Relaxed structures: In0.75Al0.25As0.5Sb0.5/InAs0.375Sb0.625 on InAs0.375Sb0.625(001)

Each layer is strained to the substrate's lattice, and an alloy is one quasirandom cell.

Bulk In0.75Al0.25As0.5Sb0.5, strained in its (001) plane (4 Al, 8 As, 12 In and 8 Sb atoms), relaxed in r2SCAN+rVV10:
32
Lattice="8.9972 0 0 0 8.9972 0 0 0 12.028" pbc="T T T"
In 4.427 4.494 0.692
Al 4.491 0.004 0.781
In 0.094 4.601 0.772
In 8.984 8.935 0.857
As 2.385 8.974 2.132
As 6.594 0.057 2.198
As 2.297 4.531 2.229
Sb 6.721 4.436 2.311
In 2.314 2.226 3.582
Al 6.669 2.089 3.658
In 2.401 6.78 3.662
In 6.586 6.88 3.769
Sb 8.932 2.19 5.09
Sb 0.026 6.779 5.169
Sb 4.549 2.221 5.306
As 4.455 6.785 5.363
Al 4.498 4.623 6.65
In 8.973 4.467 6.742
Al 4.398 8.884 6.746
In 0.117 0.008 6.837
As 2.393 8.957 8.219
Sb 6.644 8.96 8.222
Sb 2.365 4.517 8.252
Sb 6.61 4.541 8.281
In 2.421 2.119 9.753
In 6.58 2.22 9.859
In 2.314 6.862 9.871
In 6.709 6.786 9.975
Sb 0.032 2.236 11.262
As 0.032 6.797 11.315
As 4.462 2.114 11.438
As 4.486 6.882 11.453

A superlattice of the two layers (6 Al, 23 As, 42 In and 25 Sb atoms), relaxed in r2SCAN:
96
Lattice="8.9972 0 0 0 8.9972 0 0 0 37.1248" pbc="T T T"
In 4.423 4.484 0.582
Al 4.47 0.036 0.664
In 0.089 4.437 0.731
In 0.006 0.073 0.766
As 2.395 0.006 2.063
As 6.583 0.091 2.096
Sb 6.696 4.411 2.243
As 2.312 4.501 2.161
Al 6.643 2.088 3.611
In 2.341 2.227 3.553
In 2.384 6.778 3.574
In 6.596 6.889 3.669
Sb 8.928 2.188 5.029
Sb 0.022 6.783 5.109
Sb 4.556 2.216 5.292
As 4.456 6.788 5.277
Al 4.502 4.635 6.602
In 8.97 4.466 6.692
Al 4.4 8.871 6.704
In 0.119 0.01 6.791
Sb 2.369 4.519 8.211
Sb 6.608 4.544 8.243
As 2.397 8.953 8.186
Sb 6.642 8.953 8.187
In 2.429 2.118 9.731
In 6.574 2.218 9.827
In 2.322 6.859 9.849
In 6.705 6.784 9.949
Sb 0.029 2.233 11.236
As 0.031 6.795 11.28
As 4.469 2.112 11.435
As 4.492 6.88 11.452
In 4.432 4.492 12.743
Al 4.504 0.002 12.826
In 0.095 4.605 12.769
In 8.981 8.925 12.86
As 2.37 8.963 14.149
As 6.62 0.041 14.265
Sb 6.748 4.439 14.348
As 2.276 4.537 14.256
In 2.25 2.217 15.588
Al 6.731 2.099 15.702
In 2.38 6.786 15.711
In 6.609 6.858 15.863
Sb 4.534 2.229 17.217
Sb 8.95 2.196 17.227
Sb 0.051 6.783 17.306
As 4.435 6.767 17.39
In 0.093 4.477 18.906
In 4.418 4.534 18.855
In 4.39 8.963 18.895
In 0.123 0.01 18.993
As 2.288 0.014 20.521
Sb 6.724 0.002 20.483
As 2.275 4.477 20.451
Sb 6.733 4.496 20.466
In 2.316 6.73 21.943
In 2.277 2.261 22.006
In 6.732 2.252 22.144
In 6.659 6.744 22.116
As 0.032 2.252 23.531
As 4.472 2.254 23.563
Sb 0.031 6.743 23.619
As 4.448 6.741 23.563
In 4.48 0.003 25.031
In 4.483 4.495 25.034
In 0.013 0.132 25.139
In 0.011 4.366 25.142
Sb 2.281 0.045 26.773
Sb 6.712 0.042 26.771
Sb 2.283 4.455 26.765
Sb 6.711 4.458 26.766
In 2.247 6.744 28.366
In 6.751 6.743 28.41
In 2.353 2.256 28.494
In 6.633 2.257 28.53
Sb 0.023 2.269 30.084
As 4.465 2.262 30.08
Sb 0.03 6.732 30.079
Sb 4.471 6.743 30.068
In 4.414 0.108 31.63
In 0.104 0.001 31.734
In 4.402 4.399 31.664
In 0.109 4.5 31.802
As 2.292 0.034 33.231
Sb 6.726 0.047 33.245
As 2.308 4.474 33.32
Sb 6.702 4.462 33.304
In 2.383 6.796 34.717
In 2.268 2.209 34.81
In 6.581 6.778 34.867
In 6.743 2.228 35.001
Sb 0.017 6.764 36.282
As 4.45 2.128 36.384
As 0.056 2.243 36.357
As 4.445 6.881 36.423
